Relaxed surfaces of CsZn4Al5Te12 (P1)

Miller indices refer to the conventional cell with roughly a = 9.5 Å, b = 9.5 Å, c = 9.5 Å, alpha = 107.5°, beta = 107.5°, gamma = 107.5°. A slab's termination, or an adsorbate's site, needn't be the most stable one. Unless it was free, the lattice is the bulk crystal's, which may come from another functional.

A (010) slab (10 Al, 2 Cs, 24 Te and 8 Zn atoms), relaxed in r2SCAN+rVV10 with the first 22 atoms held:
44
Lattice="9.429 0 0 2.8145 9.0083 0 0 0 32.7814" pbc="T T F"
Al 2.81 7.907 12.481
Te 7.442 6.425 12.69
Zn 2.793 2.045 13.144
Te 7.58 0.678 13.306
Te 10.223 3.609 13.96
Al 8.419 8.229 14.308
Te 3.847 6.68 14.555
Te 3.842 0.887 15.247
Al 1.773 5.423 15.546
Cs 6.57 3.856 15.776
Zn 4.667 8.505 16.338
Te 9.253 6.912 16.443
Te 9.326 1.131 16.924
Te 2.817 4.022 17.586
Te 5.685 7.013 18.24
Zn 10.395 8.648 18.194
Te 5.586 1.283 18.749
Al 0.842 2.655 18.798
Al 3.645 5.827 19.341
Te 8.332 4.312 19.436
Zn 6.62 8.815 19.971
Te 11.286 7.407 20.322
Te 5.504 6.43 8.745
Te 5.597 0.204 9.275
Zn 7.157 4.731 9.341
Te 8.711 3.003 10.067
Zn 4.028 5.168 10.534
Te 11.235 6.441 10.542
Al 6.649 7.963 10.669
Al 6.557 1.735 11.087
Te 1.769 0.458 11.29
Zn 9.535 4.951 11.868
Te 4.862 3.431 12.188
Al 6.592 2.751 20.661
Te 1.766 1.331 20.822
Te 4.695 4.511 21.42
Zn 9.451 5.827 21.374
Te 7.36 7.388 22.102
Al 2.661 3.151 22.533
Te 7.511 1.734 22.855
Al 5.257 0.606 23.135
Te 10.377 4.756 23.517
Cs 3.658 7.759 23.682
Te 3.482 1.717 24.566

A (1-10) slab (10 Al, 2 Cs, 24 Te and 8 Zn atoms), relaxed in r2SCAN+rVV10 with the first 18 atoms held:
44
Lattice="9.4378 0 0 -3.7852 9.6138 0 0 0 31.113" pbc="T T F"
Al 2.789 7.702 12.864
Te 3.815 5.221 12.98
Te 4.811 9.254 13.372
Zn 7.543 2.032 13.58
Zn -1.017 6.052 14.006
Te 0.104 3.688 14.197
Al 3.893 0.553 14.702
Te 0.971 7.69 14.75
Te 5.603 2.4 15.295
Te 6.501 6.189 15.843
Zn 5.708 8.686 15.818
Te 1.893 0.906 16.387
Cs 2.853 4.828 17.019
Te 3.71 8.762 17.523
Zn 6.577 1.6 17.619
Te -0.864 3.387 18.062
Al -1.872 5.827 18.188
Al 2.896 0.201 18.713
Te 3.633 1.269 8.195
Te 4.939 5.67 8.626
Zn 3.319 3.737 8.775
Cs -3.772 9.595 9.47
Te 0.904 3.929 9.86
Te 1.991 8.187 10.402
Al 4.653 0.991 10.517
Zn 0.2 6.292 10.566
Al 5.667 5.006 10.973
Te 6.689 2.568 11.081
Te -2.019 6.835 11.698
Te 2.731 1.05 12.345
Al 1.852 3.574 12.281
Te 0.137 7.417 18.718
Te 4.609 2.083 19.306
Te 5.575 5.904 19.949
Al 4.724 8.471 19.911
Al 0.138 2.973 20.468
Te 1.058 0.452 20.64
Te 2.066 4.512 21.011
Zn 6.142 1.268 21.163
Zn 0.887 6.808 21.264
Al -2.12 5.533 21.887
Te 2.961 8.499 21.859
Te 7.69 2.999 22.388
Te -0.919 7.279 23.119

A (100) slab (10 Al, 2 Cs, 24 Te and 8 Zn atoms), relaxed in r2SCAN+rVV10 with the first 22 atoms held:
44
Lattice="9.4378 0 0 2.8407 9.0322 0 0 0 32.7572" pbc="T T F"
Al 2.896 7.994 12.485
Te 7.495 6.425 12.737
Zn 2.769 2.004 13.142
Te 7.6 0.693 13.294
Te 10.287 3.628 14.011
Al 8.47 8.25 14.279
Te 3.926 6.705 14.517
Te 3.889 0.899 15.241
Al 1.913 5.416 15.572
Cs 6.638 3.892 15.79
Zn 4.731 8.523 16.309
Te 9.371 6.946 16.448
Te 9.388 1.137 16.917
Te 2.922 4.002 17.565
Te 5.785 7.067 18.217
Al 10.519 8.678 18.159
Te 5.678 1.258 18.764
Zn 0.924 2.67 18.837
Al 3.762 5.807 19.256
Te 8.417 4.343 19.391
Zn 6.682 8.828 20.007
Te 11.382 7.393 20.277
Te 5.476 6.366 8.716
Te 5.692 0.11 9.233
Zn 7.221 4.773 9.366
Te 8.792 3.045 10.07
Al 4.073 5.21 10.524
Te 11.264 6.447 10.582
Zn 6.775 8.052 10.768
Al 6.654 1.658 10.982
Te 1.794 0.468 11.251
Zn 9.52 4.938 11.939
Te 4.886 3.385 12.101
Al 6.722 2.826 20.646
Te 1.85 1.317 20.82
Zn 9.483 5.789 21.338
Te 4.769 4.522 21.375
Te 7.478 7.419 22.119
Al 2.749 3.124 22.497
Te 7.615 1.73 22.808
Al 5.348 0.631 23.129
Te 10.53 4.811 23.462
Cs 3.8 7.829 23.662
Te 3.617 1.777 24.578
